Relaxed structures: Fm-3m Ag(110) on F-43m GaSb(110)

9 cells of Ag(110) on 4 of GaSb(110), with [1-1-4] along [1-10]; the film is strained by −0.2% and −0.2% in the plane and +0.4% along its normal. The learned potential PET-MAD placed the film on the substrate, for up to three pairs of terminations. DFT then relaxed up to 6 Å on each side of the interface, with the rest of the substrate held and the rest of the film rigid, and the same atoms of each slab alone.

The interface (Ag72Ga44Sb44), relaxed in r2SCAN+rVV10:
160
Lattice="8.6404 0 0 0 12.2194 0 0 0 48" pbc="T T F"
Sb 2.155 1.736 6.984
Sb 6.475 1.736 6.984
Sb 2.155 7.846 6.984
Sb 6.475 7.846 6.984
Ga 4.313 0.458 7.764
Ga 8.633 0.458 7.764
Ga 4.313 6.568 7.764
Ga 8.633 6.568 7.764
Ga 2.165 3.026 9.322
Ga 6.485 3.026 9.322
Ga 2.165 9.136 9.322
Ga 6.485 9.136 9.322
Sb 0.003 4.568 9.45
Sb 4.323 4.568 9.45
Sb 0.003 10.677 9.45
Sb 4.323 10.677 9.45
Ga 0.003 0.015 11.592
Ga 4.323 0.015 11.592
Sb 2.163 1.552 11.557
Sb 6.483 1.552 11.557
Ga 0.003 6.124 11.592
Ga 4.323 6.124 11.592
Sb 2.163 7.662 11.557
Sb 6.483 7.662 11.557
Ga 2.16 3.055 13.738
Ga 6.48 3.055 13.738
Sb 0 4.582 13.738
Sb 4.32 4.582 13.738
Ga 2.16 9.165 13.738
Ga 6.48 9.165 13.738
Sb 0 10.692 13.738
Sb 4.32 10.692 13.738
Ga 0 0 15.898
Ga 4.32 0 15.898
Sb 2.16 1.527 15.898
Sb 6.48 1.527 15.898
Ga 0 6.11 15.898
Ga 4.32 6.11 15.898
Sb 2.16 7.637 15.898
Sb 6.48 7.637 15.898
Ga 2.16 3.055 18.058
Ga 6.48 3.055 18.058
Sb 0 4.582 18.058
Sb 4.32 4.582 18.058
Ga 2.16 9.165 18.058
Ga 6.48 9.165 18.058
Sb 0 10.692 18.058
Sb 4.32 10.692 18.058
Ga 0 0 20.219
Ga 4.32 0 20.219
Sb 2.16 1.527 20.219
Sb 6.48 1.527 20.219
Ga 0 6.11 20.219
Ga 4.32 6.11 20.219
Sb 2.16 7.637 20.219
Sb 6.48 7.637 20.219
Ga 2.16 3.055 22.379
Ga 6.48 3.055 22.379
Sb 0 4.582 22.379
Sb 4.32 4.582 22.379
Ga 2.16 9.165 22.379
Ga 6.48 9.165 22.379
Sb 0 10.692 22.379
Sb 4.32 10.692 22.379
Ga 4.31 -0.001 24.547
Sb 2.14 1.52 24.52
Sb 6.484 1.519 24.532
Ga 4.358 6.13 24.521
Ga 8.633 6.132 24.523
Sb 2.175 7.615 24.541
Sb 6.498 7.675 24.562
Ga 8.637 12.193 24.562
Ga 2.097 3.147 26.586
Ga 6.485 3.072 26.669
Sb 4.309 4.577 26.66
Sb 8.594 4.671 26.73
Ga 2.181 9.086 26.733
Ga 6.53 9.199 26.738
Sb 4.316 10.641 26.682
Sb 0.081 10.685 26.754
Ga 4.327 0.038 28.743
Sb 6.615 1.421 28.728
Sb 2.288 1.694 28.755
Ga 4.287 6.135 28.771
Ga 8.602 6.035 29.022
Sb 6.309 7.836 29.017
Ga 0.172 12.159 28.967
Sb 2.033 7.839 29.138
Ag 4.365 9.047 30.816
Ag 2.448 3.489 30.907
Ag 0.527 10.325 30.857
Ag 7.274 4.888 30.959
Ag 5.314 11.705 31.023
Ag 3.368 6.159 31.106
Ag 8.238 7.661 31.076
Ag 1.428 0.755 31.183
Ag 6.266 2.292 31.188
Ag 7.696 0.11 32.435
Ag 4.818 4.256 32.43
Ag 0.98 5.535 32.413
Ag 5.785 6.946 32.396
Ag 1.99 8.317 32.37
Ag 6.742 9.651 32.374
Ag 2.963 10.982 32.396
Ag 3.861 1.507 32.466
Ag 0.053 2.862 32.468
Ag 4.362 8.958 33.829
Ag 0.528 10.307 33.822
Ag 1.478 0.805 33.936
Ag 6.268 2.183 33.93
Ag 2.436 3.546 33.858
Ag 7.212 4.898 33.861
Ag 3.376 6.273 33.904
Ag 8.205 7.613 33.878
Ag 5.331 11.678 33.881
Ag 7.72 0.127 35.332
Ag 3.87 1.495 35.339
Ag 0.036 2.862 35.338
Ag 4.824 4.219 35.338
Ag 0.983 5.571 35.321
Ag 5.796 6.933 35.312
Ag 1.953 8.295 35.312
Ag 6.756 9.639 35.309
Ag 2.922 10.984 35.314
Ag 1.473 0.816 36.773
Ag 6.273 2.173 36.773
Ag 2.433 3.531 36.773
Ag 7.233 4.889 36.773
Ag 3.393 6.247 36.773
Ag 8.193 7.604 36.773
Ag 4.353 8.962 36.773
Ag 0.513 10.32 36.773
Ag 5.313 11.677 36.773
Ag 7.714 0.141 38.2
Ag 3.873 1.499 38.2
Ag 0.033 2.857 38.2
Ag 4.834 4.214 38.2
Ag 0.993 5.572 38.2
Ag 5.793 6.93 38.2
Ag 1.953 8.287 38.2
Ag 6.754 9.645 38.2
Ag 2.913 11.003 38.2
Ag 1.472 0.819 39.701
Ag 6.272 2.176 39.701
Ag 2.432 3.534 39.701
Ag 7.232 4.892 39.701
Ag 3.392 6.249 39.701
Ag 8.192 7.607 39.701
Ag 4.352 8.965 39.701
Ag 0.512 10.323 39.701
Ag 5.312 11.68 39.701
Ag 7.71 0.14 41.031
Ag 3.87 1.497 41.031
Ag 0.03 2.855 41.031
Ag 4.83 4.213 41.031
Ag 0.99 5.571 41.031
Ag 5.79 6.928 41.031
Ag 1.95 8.286 41.031
Ag 6.75 9.644 41.031
Ag 2.91 11.001 41.031

The strained slab of Fm-3m Ag(110) alone (Ag72), relaxed in r2SCAN+rVV10:
72
Lattice="8.6404 0 0 0 12.2194 0 0 0 23.04" pbc="T T F"
Ag 1.471 0.819 6.538
Ag 6.276 2.174 6.537
Ag 2.43 3.534 6.535
Ag 7.235 4.891 6.537
Ag 3.39 6.249 6.536
Ag 8.194 7.606 6.536
Ag 4.351 8.967 6.537
Ag 0.514 10.321 6.536
Ag 5.312 11.68 6.537
Ag 7.714 0.137 7.869
Ag 3.874 1.498 7.865
Ag 0.034 2.854 7.87
Ag 4.834 4.212 7.864
Ag 0.994 5.57 7.869
Ag 5.793 6.927 7.865
Ag 1.954 8.285 7.869
Ag 6.754 9.642 7.866
Ag 2.913 11.002 7.869
Ag 1.474 0.816 9.372
Ag 6.274 2.174 9.371
Ag 2.434 3.532 9.37
Ag 7.233 4.889 9.372
Ag 3.396 6.247 9.371
Ag 8.193 7.604 9.37
Ag 4.356 8.963 9.37
Ag 0.513 10.319 9.37
Ag 5.314 11.678 9.371
Ag 7.714 0.135 10.795
Ag 3.873 1.493 10.794
Ag 0.034 2.85 10.796
Ag 4.833 4.207 10.795
Ag 0.995 5.566 10.796
Ag 5.794 6.923 10.796
Ag 1.953 8.281 10.794
Ag 6.755 9.638 10.795
Ag 2.913 10.995 10.796
Ag 1.474 0.812 12.247
Ag 6.274 2.17 12.247
Ag 2.434 3.528 12.247
Ag 7.234 4.885 12.247
Ag 3.394 6.243 12.247
Ag 8.194 7.601 12.247
Ag 4.354 8.959 12.247
Ag 0.513 10.316 12.247
Ag 5.314 11.674 12.247
Ag 7.714 0.138 13.674
Ag 3.874 1.496 13.674
Ag 0.034 2.853 13.674
Ag 4.834 4.211 13.674
Ag 0.994 5.569 13.674
Ag 5.794 6.926 13.674
Ag 1.954 8.284 13.674
Ag 6.754 9.642 13.674
Ag 2.914 11 13.674
Ag 1.472 0.815 15.175
Ag 6.273 2.173 15.175
Ag 2.433 3.531 15.175
Ag 7.233 4.888 15.175
Ag 3.393 6.246 15.175
Ag 8.193 7.604 15.175
Ag 4.353 8.962 15.175
Ag 0.512 10.319 15.175
Ag 5.313 11.677 15.175
Ag 7.711 0.136 16.505
Ag 3.871 1.494 16.505
Ag 0.031 2.852 16.505
Ag 4.831 4.21 16.505
Ag 0.991 5.567 16.505
Ag 5.791 6.925 16.505
Ag 1.951 8.283 16.505
Ag 6.751 9.64 16.505
Ag 2.911 10.998 16.505
